Relaxed structures: Cmcm CaAg(010) on P63mc AlN(10-10)

4 cells of CaAg(010) on 5 of AlN(10-10), with [100] along [2-423]; the film is strained by +3.5% and −0.4% in the plane and −1.4% along its normal. The learned potential PET-MAD placed the film on the substrate, for up to three pairs of terminations. DFT then relaxed up to 6 Å on each side of the interface, with the rest of the substrate held and the rest of the film rigid, and the same atoms of each slab alone.

The interface (24 Ag, 70 Al, 24 Ca and 70 N atoms), relaxed in r2SCAN+rVV10:
188
Lattice="-6.2031 4.9718 0 -3.1016 -9.9436 0 0 0 46.08" pbc="T T F"
N -6.205 -6.856 6.515
N -3.103 -6.856 6.515
N -6.205 -1.884 6.515
N -3.103 -1.884 6.515
N -6.205 3.088 6.515
Al -6.206 -5.106 6.711
Al -3.104 -5.106 6.711
Al -6.206 -0.134 6.711
Al -3.104 -0.134 6.711
Al -6.206 4.838 6.711
Al -4.653 -7.439 7.281
N -7.757 -4.367 7.344
N -4.655 -4.367 7.344
N -1.553 -4.367 7.344
Al -7.755 -2.468 7.281
Al -4.653 -2.468 7.281
Al -1.552 -2.468 7.281
N -4.655 0.605 7.344
N -1.553 0.605 7.344
Al -4.653 2.504 7.281
N -4.654 -6.879 9.154
Al -7.755 -4.994 9.19
Al -4.654 -4.994 9.19
N -7.755 -1.907 9.154
N -4.654 -1.907 9.154
N -1.552 -1.907 9.154
Al -7.755 -0.022 9.19
Al -4.654 -0.022 9.19
Al -1.552 -0.023 9.19
N -4.654 3.065 9.154
N -3.103 -9.357 10.041
Al -6.204 -7.454 10.037
Al -3.103 -7.454 10.037
N -6.205 -4.386 10.041
N -3.103 -4.386 10.041
Al -6.204 -2.482 10.037
Al -3.103 -2.482 10.037
N -6.205 0.586 10.041
N -3.103 0.586 10.041
Al -6.204 2.49 10.037
N -6.203 -6.878 11.835
N -3.102 -6.878 11.835
Al -6.203 -4.98 11.835
Al -3.102 -4.98 11.835
N -6.203 -1.906 11.835
N -3.102 -1.906 11.835
Al -6.203 -0.008 11.835
Al -3.102 -0.008 11.835
N -6.203 3.066 11.835
Al -6.203 4.963 11.835
Al -4.652 -7.466 12.731
N -7.754 -4.392 12.731
N -4.652 -4.392 12.731
N -1.551 -4.392 12.731
Al -7.754 -2.494 12.731
Al -4.652 -2.494 12.731
Al -1.551 -2.494 12.731
N -4.652 0.58 12.731
N -1.551 0.58 12.731
Al -4.652 2.478 12.731
N -4.652 -6.878 14.521
Al -7.754 -4.98 14.521
Al -4.652 -4.98 14.521
N -7.754 -1.906 14.521
N -4.652 -1.906 14.521
N -1.551 -1.906 14.521
Al -7.754 -0.008 14.521
Al -4.652 -0.008 14.521
Al -1.551 -0.008 14.521
N -4.652 3.066 14.521
N -3.102 -9.364 15.417
Al -3.102 -7.466 15.417
N -6.203 -4.392 15.417
N -3.102 -4.392 15.417
Al -6.203 -2.494 15.417
Al -3.102 -2.494 15.417
N -6.203 0.58 15.417
N -3.102 0.58 15.417
Al -6.203 2.478 15.417
Al -3.102 2.478 15.417
N -6.203 -6.878 17.207
N -3.102 -6.878 17.207
Al -6.203 -4.98 17.207
Al -3.102 -4.98 17.207
N -6.203 -1.906 17.207
N -3.102 -1.906 17.207
Al -6.203 -0.008 17.207
Al -3.102 -0.008 17.207
N -6.203 3.066 17.207
Al -6.203 4.963 17.207
Al -4.652 -7.466 18.103
N -7.754 -4.392 18.103
N -4.652 -4.392 18.103
N -1.551 -4.392 18.103
Al -7.754 -2.494 18.103
Al -4.652 -2.494 18.103
Al -1.551 -2.494 18.103
N -4.652 0.58 18.103
N -1.551 0.58 18.103
Al -4.652 2.478 18.103
N -4.653 -6.88 19.91
Al -7.775 -4.979 19.884
Al -4.643 -4.978 19.902
Al -1.561 -4.971 19.905
N -7.765 -1.902 19.9
N -4.629 -1.91 19.898
N -1.562 -1.908 19.912
Al -4.643 -0.015 19.882
Al -1.547 -0.009 19.904
N -4.657 3.071 19.877
N -6.222 -4.389 20.734
Al -6.193 -2.503 20.744
N -6.187 0.585 20.744
N -3.105 -9.362 20.807
Al -3.104 -7.469 20.817
N -3.104 -4.399 20.822
Al -3.101 -2.506 20.846
N -3.102 0.579 20.787
Al -6.195 2.476 20.776
Al -3.123 2.475 20.774
Al -6.251 -4.955 22.51
N -6.155 -1.902 22.513
Al -6.158 -0.016 22.519
N -6.272 -6.857 22.567
Al -3.11 0.032 22.589
Al -0.002 -0.003 22.629
N -6.175 3.077 22.556
N -3.109 -6.889 22.667
Al -3.11 -4.976 22.676
N -3.095 -1.891 22.716
Al -4.753 -7.474 23.428
N -4.723 -4.439 23.416
N -1.492 -4.418 23.41
Al -1.475 -2.572 23.446
Al -7.66 -2.484 23.393
N -7.754 -4.34 23.51
Al -4.706 -2.594 23.533
N -4.661 0.549 23.506
N -1.558 0.604 23.522
Al -4.669 2.427 23.538
Ca -6.06 -4.946 25.352
Ca -2.996 -0.669 25.376
Ca -6.43 0.445 25.378
Ca -3.135 -8.752 25.503
Ag -5.917 3.277 25.816
Ag -3.243 -3.907 26.119
Ag -5.775 -2.185 26.135
Ag -3.193 2.162 26.156
Ag -4.347 -6.274 27.571
Ag -1.497 -2.462 27.757
Ag -4.612 0.06 27.844
Ag -7.548 -3.695 27.889
Ca -7.694 -0.688 28.496
Ca -1.528 0.644 28.629
Ca -4.621 3.195 28.565
Ca -4.498 -3.103 28.651
Ca -4.592 -6.206 30.949
Ca -7.694 -3.72 30.949
Ca -1.491 -2.477 30.949
Ca -4.592 0.009 30.949
Ag -4.593 -3.098 31.715
Ag -7.695 -0.612 31.715
Ag -1.492 0.631 31.715
Ag -4.593 3.117 31.715
Ag -3.041 -7.45 33.325
Ag -6.142 -4.964 33.325
Ag -3.041 -1.235 33.325
Ag -6.142 1.251 33.325
Ca -3.041 -4.343 34.092
Ca -6.142 -1.857 34.092
Ca -3.041 1.871 34.092
Ca -6.142 4.357 34.092
Ca -3.044 -7.448 36.476
Ca -6.145 -4.962 36.476
Ca -3.044 -1.233 36.476
Ca -6.145 1.253 36.476
Ag -3.04 -4.337 37.23
Ag -6.141 -1.851 37.23
Ag -3.04 1.877 37.23
Ag -6.141 4.363 37.23
Ag -4.59 -6.201 38.81
Ag -7.692 -3.715 38.81
Ag -1.489 -2.472 38.81
Ag -4.59 0.014 38.81
Ca -4.59 -3.098 39.565
Ca -7.691 -0.612 39.565
Ca -1.488 0.631 39.565
Ca -4.59 3.117 39.565

The strained slab of Cmcm CaAg(010) alone (24 Ag and 24 Ca atoms), relaxed in r2SCAN+rVV10:
48
Lattice="-6.2031 4.9718 0 -3.1016 -9.9436 0 0 0 28" pbc="T T F"
Ca -3.061 -7.523 6.981
Ca -6.163 -5.037 6.981
Ca -3.061 -1.309 6.981
Ca -6.163 1.177 6.981
Ag -3.061 -4.415 7.697
Ag -6.163 -1.93 7.697
Ag -3.061 1.799 7.697
Ag -6.163 4.285 7.697
Ag -4.612 -6.28 9.277
Ag -7.713 -3.794 9.277
Ag -1.51 -2.551 9.277
Ag -4.612 -0.065 9.277
Ca -4.612 -3.173 10.044
Ca -7.713 -0.687 10.044
Ca -1.51 0.556 10.044
Ca -4.612 3.042 10.044
Ca -4.608 -6.282 12.429
Ca -7.71 -3.796 12.429
Ca -1.507 -2.553 12.429
Ca -4.608 -0.068 12.429
Ag -4.609 -3.174 13.195
Ag -7.711 -0.688 13.195
Ag -1.508 0.555 13.195
Ag -4.609 3.041 13.195
Ag -3.057 -7.526 14.805
Ag -6.158 -5.04 14.805
Ag -3.057 -1.311 14.805
Ag -6.158 1.175 14.805
Ca -3.057 -4.42 15.572
Ca -6.158 -1.934 15.572
Ca -3.057 1.795 15.572
Ca -6.158 4.281 15.572
Ca -3.06 -7.524 17.956
Ca -6.162 -5.038 17.956
Ca -3.06 -1.309 17.956
Ca -6.162 1.177 17.956
Ag -3.056 -4.413 18.71
Ag -6.157 -1.928 18.71
Ag -3.056 1.801 18.71
Ag -6.157 4.287 18.71
Ag -4.606 -6.277 20.291
Ag -7.708 -3.792 20.291
Ag -1.505 -2.549 20.291
Ag -4.606 -0.063 20.291
Ca -4.606 -3.174 21.045
Ca -7.708 -0.688 21.045
Ca -1.504 0.555 21.045
Ca -4.606 3.041 21.045
